Relaxed structures: amorphous Co46Fe40P14

A learned potential made each cell by melting and quenching, and DFT then relaxed it at 0 K.

A cell of the glass, with its volume free (Co46Fe40P14), relaxed in r2SCAN:
100
Lattice="10.4491 0 0 0 10.4491 0 0 0 10.4491" pbc="T T T"
P 2.074 2.118 0.013
Co 8.575 4.677 0.155
Fe 6.692 1.248 0.251
P 3.98 6.458 0.34
Co 6.689 8.421 0.702
Co 9.167 2.051 0.881
Co 0.532 5.621 0.939
Co 2.814 4.141 0.961
Co 8.852 9.662 1.036
Co 6.328 5.729 1.095
Fe 0.65 0.555 1.221
Fe 5.019 10.22 1.219
Fe 0.222 8.186 1.299
Co 8.712 6.845 1.41
Fe 5.059 3.205 1.502
Co 2.564 9.285 1.584
Fe 3.107 1.273 1.929
Fe 2.212 6.85 1.939
Co 4.556 7.817 2.044
Co 7.414 3.16 2.118
Fe 1.125 2.98 2.274
Co 7.586 0.539 2.398
Fe 9.529 4.403 2.422
Fe 4.153 5.439 2.538
P 6.616 7.304 2.64
Co 5.383 1.445 3.041
P 9.9 10.152 3.061
Co 10.328 6.557 3.241
Fe 9.591 2.024 3.273
Fe 8.602 8.316 3.343
Co 6.232 9.321 3.313
Co 1.785 5.019 3.448
Co 7.745 5.701 3.423
Fe 3.555 3.082 3.503
Co 1.227 8.667 3.474
Fe 3.868 9.809 3.464
Co 1.462 0.696 3.64
Co 5.862 4.239 3.583
P 3.194 7.528 3.98
P 7.279 1.935 4.142
Co 5.323 6.754 4.367
Co 8.244 3.752 4.549
Co 8.36 0.068 4.78
Co 1.607 2.978 4.795
Co 3.598 1.091 4.956
Fe 10.415 4.58 4.974
Co 3.924 4.81 4.995
Fe 6.02 0.322 5.152
Fe 8.901 6.481 5.294
Fe 0.948 7.105 5.314
Co 5.452 2.778 5.396
Co 7.155 8.13 5.392
Fe 0.053 9.733 5.395
Fe 4.738 8.885 5.624
Fe 2.415 9.359 5.573
Fe 9.864 2.077 5.682
Fe 6.672 5.162 5.757
P 1.625 1.16 6.05
Co 3.381 6.964 6.152
Fe 3.408 2.936 6.518
Fe 7.452 2.207 6.621
Fe 2.056 5.065 6.586
Co 8.729 4.256 6.772
P 5.561 6.873 6.779
P 7.793 9.66 6.77
Co 4.827 0.656 7.043
Co 10.33 5.942 7.148
Co 9.703 8.381 7.178
Co 4.759 4.809 7.31
Co 9.389 0.57 7.401
Fe 0.714 3.068 7.518
Co 7.811 6.845 7.523
Fe 1.463 7.62 7.698
Co 5.918 8.848 7.733
Fe 1.124 10.074 7.67
Co 3.385 9.113 7.874
Fe 2.833 1.278 8.129
Fe 5.514 2.572 8.267
Co 7.027 0.51 8.361
Fe 6.979 4.65 8.368
Fe 3.452 6.409 8.509
P 9.649 4.574 8.739
Co 2.903 3.689 8.785
Fe 8.415 2.6 8.903
Fe 1.381 5.365 9.087
Co 5.752 6.779 9.065
P 5.017 0.077 9.233
Fe 8.071 8.77 9.168
Co 0.405 1.338 9.282
Fe 9.949 6.961 9.466
Co 0.063 9.284 9.57
P 8.834 0.49 9.706
Fe 4.764 4.555 9.88
P 7.693 6.591 9.9
Co 4.367 8.555 10.033
Fe 2.445 10.187 9.964
Co 1.976 7.622 10.07
Co 4.179 1.936 10.194
Fe 0.329 3.5 10.371
P 6.753 3.496 10.397

A cell of the glass, with its volume free (Co46Fe40P14), relaxed in r2SCAN:
100
Lattice="10.4638 0 0 0 10.4638 0 0 0 10.4638" pbc="T T T"
Fe 2.878 5.779 0.095
Co 1.447 3.235 0.432
Co 4.549 7.606 0.38
Co 1.117 9.795 0.424
P 6.212 1.476 0.495
Co 3.537 1.544 0.652
Fe 0.165 5.961 0.742
Fe 5.46 5.398 0.962
P 7.334 8.861 0.967
Co 5.444 9.961 1.025
Co 7.701 3.187 1.186
Co 3.611 3.883 1.229
P 8.457 5.301 1.213
Co 2.331 7.801 1.342
P 0.124 8.131 1.472
Fe 9.244 9.967 1.6
Fe 0.773 1.172 1.721
P 9.066 1.73 2.041
Co 10.202 3.658 2.124
Co 8.589 7.304 2.055
Fe 3.044 10.224 2.142
Co 1.804 5.026 2.198
Fe 5.577 3.11 2.334
Co 3.853 6.176 2.456
Fe 5.827 7.514 2.474
Fe 6.831 1.064 2.605
Co 2.204 2.655 2.75
Co 6.841 5.177 2.852
Co 0.949 9.395 3.105
Fe 0.944 6.876 3.238
P 5.085 9.961 3.193
Co 7.335 9.209 3.263
Co 9.344 5.478 3.583
Fe 3.376 8.158 3.636
Fe 4.238 1.582 3.666
Co 3.672 4.201 3.711
Fe 9.013 0.239 3.836
Fe 7.967 2.811 3.839
P 1.731 0.834 3.976
Co 1.037 4.28 4.247
Fe 10.448 2.23 4.256
Fe 9.521 8.182 4.334
Co 7.317 7.062 4.422
Fe 5.032 6.173 4.59
Co 5.574 3.52 4.755
P 7.523 4.827 4.918
Fe 2.538 5.928 4.898
Co 5.533 8.656 4.863
Fe 6.425 0.698 4.958
Fe 3.33 10.205 5.118
Co 1.466 8.236 5.256
Fe 2.758 2.581 5.374
Co 0.136 6.263 5.44
Co 0.154 10.114 5.542
Co 9.433 4.002 5.632
Fe 7.964 9.277 5.872
Fe 8.876 1.272 5.955
Co 3.614 7.721 6.081
Fe 7.245 2.837 6.327
Co 4.89 1.804 6.362
Fe 3.97 4.497 6.441
Fe 8.457 6.715 6.432
Co 6.197 5.327 6.532
Fe 1.386 4.07 6.652
Fe 5.86 7.619 6.862
Fe 0.947 1.377 6.954
Fe 4.756 9.715 7.137
Co 1.66 6.815 7.177
Co 10.152 8.284 7.234
P 3.185 0.941 7.311
Co 2.169 9.369 7.324
P 10.138 5.382 7.397
Co 6.798 0.496 7.487
Co 9.537 2.658 7.673
Co 8.146 4.505 7.789
Co 9.153 0.025 7.905
Fe 5.628 3.334 7.938
P 3.03 5.555 8.225
Co 7.778 8.496 8.212
P 7.058 6.393 8.355
Co 3.687 7.706 8.517
P 0.616 9.866 8.746
P 0.943 2.867 8.806
Fe 7.619 2.231 9.023
Co 5.083 5.614 8.964
Fe 4.923 1.018 9.054
Fe 3.258 3.364 9.063
Co 1.05 5.089 9.052
Co 9.273 6.401 9.144
Co 5.681 8.984 9.145
Co 2.103 1.04 9.231
Fe 1.32 7.64 9.403
Fe 7.188 4.633 9.812
Co 7.532 0.004 9.893
Fe 9.922 1.224 9.907
Fe 9.358 8.682 9.94
Fe 3.36 9.527 10.044
Fe 9.565 3.831 10.062
Co 5.356 3.278 10.257
Co 7.056 6.981 10.454

A cell of the glass, with its volume free (Co46Fe40P14), relaxed in r2SCAN:
100
Lattice="10.4577 0 0 0 10.4577 0 0 0 10.4577" pbc="T T T"
Fe 9.204 2.23 0.005
Co 3.495 5.826 0.227
Co 2.014 9.989 0.446
P 7.505 7.551 0.535
Fe 2.213 3.758 0.619
Co 9.575 6.483 0.796
Fe 0.935 1.716 0.995
Co 3.389 1.686 1.011
Fe 5.782 5.077 1.02
Fe 5.129 7.521 1.146
P 1.49 5.896 1.314
Fe 4.419 10.02 1.263
Fe 9.557 0.059 1.39
P 7.717 1.459 1.56
Co 7.977 3.921 1.644
Fe 6.834 9.648 1.69
Fe 5.685 2.271 1.81
Fe 0.035 4.267 1.936
Co 2.845 7.503 2.01
Co 0.62 8.823 1.954
Co 3.983 3.889 2.31
Co 8.777 8.307 2.308
Co 6.727 6.97 2.652
P 2.725 9.595 2.676
Fe 9.719 2.182 2.817
Co 1.829 2.769 2.891
Co 0.281 6.811 2.914
Fe 3.677 1.362 3.28
Co 2.07 5.182 3.332
Fe 4.891 8.627 3.332
Fe 0.893 0.295 3.362
Co 6.422 4.705 3.359
Fe 4.327 6.073 3.441
Co 8.392 0.044 3.506
Co 5.822 0.401 3.657
Co 7.447 2.33 3.729
P 8.717 4.121 3.853
Fe 8.689 6.445 3.917
P 5.347 2.841 3.982
Fe 2.104 7.795 4.283
Co 9.92 8.714 4.358
Co 7.134 8.681 4.505
Co 3.379 3.631 4.697
Fe 0.583 3.597 4.783
Co 3.313 9.975 4.777
P 0.593 5.97 4.894
Fe 9.813 1.22 5.099
Fe 6.523 6.313 5.143
Fe 1.96 1.536 5.159
Co 4.471 7.715 5.43
P 5.364 9.883 5.628
Co 7.208 0.84 5.689
Co 4.61 1.646 5.786
Co 6.23 3.912 5.776
Co 0.971 9.772 5.827
Co 8.437 3.02 5.881
Co 2.704 5.678 5.859
P 8.804 9.821 6.023
Fe 9.093 5.313 6.05
Co 8.571 7.633 6.319
Co 0.629 7.395 6.546
P 2.606 8.434 6.466
P 4.29 3.902 6.752
P 10.358 2.937 6.876
Fe 2.273 2.961 6.972
Co 4.82 6.027 7.018
Fe 6.312 8.115 7.01
Co 3.151 0.255 7.162
Fe 0.841 5.023 7.314
Fe 0.886 0.935 7.437
Co 7.292 5.922 7.492
Co 8.993 1.232 7.634
Fe 5.78 0.056 7.791
Fe 6.895 2.193 7.779
Co 4.192 8.502 7.923
Co 9.787 9.248 7.905
Fe 8.673 4.009 8.201
Fe 4.475 2.112 8.273
Fe 2.428 6.752 8.329
Fe 9.724 6.667 8.445
Co 5.865 4.308 8.478
Fe 1.599 9.202 8.601
Fe 3.104 4.446 8.7
Co 7.782 8.045 8.807
Co 0.51 3.014 9.048
Fe 5.345 6.618 9.203
Fe 2.362 1.664 9.314
P 3.875 10.352 9.324
Fe 7.979 0.199 9.581
Co 0.073 0.461 9.573
Co 0.877 5.288 9.688
Fe 5.91 9.024 9.773
Co 7.538 5.647 9.886
Co 6.966 3.046 10.069
Co 3.519 8.223 10.117
Fe 5.769 1.044 10.164
Fe 9.725 8.719 10.222
Co 4.514 3.417 10.325
P 9.285 4.48 10.361
Co 1.275 7.569 10.35

A cell of the glass, with its volume free (Co46Fe40P14), relaxed in r2SCAN:
100
Lattice="10.45 0 0 0 10.45 0 0 0 10.45" pbc="T T T"
Fe 10.35 0.976 0.046
P 6.064 7.632 0.043
Co 9.343 4.851 0.12
Fe 1.259 9.285 0.095
Co 4.352 2.064 0.199
Co 8.144 2.754 0.313
Co 4.14 8.507 0.628
P 6.423 1.255 0.832
Co 2.738 3.998 0.98
Co 0.227 3.034 1.121
P 7.174 4.768 1.241
Co 9.467 9.143 1.312
Co 2.177 1.335 1.358
Fe 8.199 6.871 1.483
Fe 6.768 9.16 1.569
P 0.565 7.624 1.719
Fe 0.72 5.302 1.837
Fe 4.594 0.288 1.934
Co 4.808 4.686 1.988
Co 3.201 6.568 1.973
Co 5.71 6.866 2.03
Fe 8.584 1.147 2.088
Fe 2.362 9.027 2.177
Co 6.407 2.899 2.277
Co 0.37 0.682 2.635
Co 3.799 2.62 2.62
Fe 8.91 4.389 2.661
Fe 1.505 2.823 3.214
Co 4.535 8.672 3.163
P 8.482 9.381 3.244
Fe 6.676 0.3 3.292
Co 9.433 6.921 3.512
Fe 2.798 0.483 3.603
P 9.752 2.526 3.613
Co 2.884 4.688 3.568
Co 6.946 5.437 3.63
Fe 1.571 6.809 3.659
Fe 0.384 9.101 3.767
P 5.277 1.801 4.022
Fe 4.412 6.436 4.036
Fe 6.681 7.924 4.112
Co 0.2 4.958 4.348
Fe 7.524 2.634 4.427
Co 5.222 4.009 4.407
Fe 2.546 8.72 4.71
Fe 9.255 0.609 4.875
Co 4.769 10.256 4.868
Co 3.384 2.195 5.116
Co 1.172 0.784 5.221
Fe 8.894 8.674 5.335
P 1.922 3.859 5.409
Fe 8.41 6.179 5.497
Fe 7.103 0.027 5.586
Co 0 2.809 5.673
Co 2.651 6.105 5.696
Co 0.286 7.094 5.823
Co 5.708 6.179 5.877
Co 4.491 8.161 6.07
Co 5.613 1.885 6.261
Co 6.826 4.169 6.297
Fe 3.013 0.035 6.451
P 9.131 4.243 6.501
Fe 3.992 4.257 6.492
Fe 0.414 9.415 6.548
Co 6.973 8.213 6.566
Fe 8.146 2.063 6.725
P 2.371 8.043 6.8
Co 1.934 2.343 7.229
Co 10.335 1.068 7.416
Fe 1.3 4.733 7.439
Fe 5.352 10.05 7.355
P 7.278 6.199 7.563
Fe 9.09 7.81 7.648
Fe 7.829 10.052 7.862
P 5.377 3.123 8.039
Co 3.191 6.288 8.127
Co 5.4 5.247 8.213
Co 9.546 5.62 8.23
Fe 5.467 7.631 8.331
Fe 3.911 1.318 8.364
Fe 0.968 7.386 8.385
Co 1.698 0.076 8.524
Fe 7.721 3.863 8.608
Fe 3.407 8.873 8.673
Fe 10.196 3.233 8.796
Co 6.49 1.566 8.95
P 8.714 1.56 8.89
Co 3.428 3.948 8.961
Co 9.902 9.547 9.034
Fe 1.86 2.341 9.668
Fe 1.217 5.015 9.783
Co 7.24 5.949 9.752
Co 7.966 8.383 9.787
Fe 5.66 9.918 9.792
Co 5.828 3.826 10.243
Co 9.982 7.134 10.198
P 3.264 0.065 10.348
Fe 4.345 5.879 10.323
Co 8.043 0.163 10.369
Co 2.164 7.095 10.444
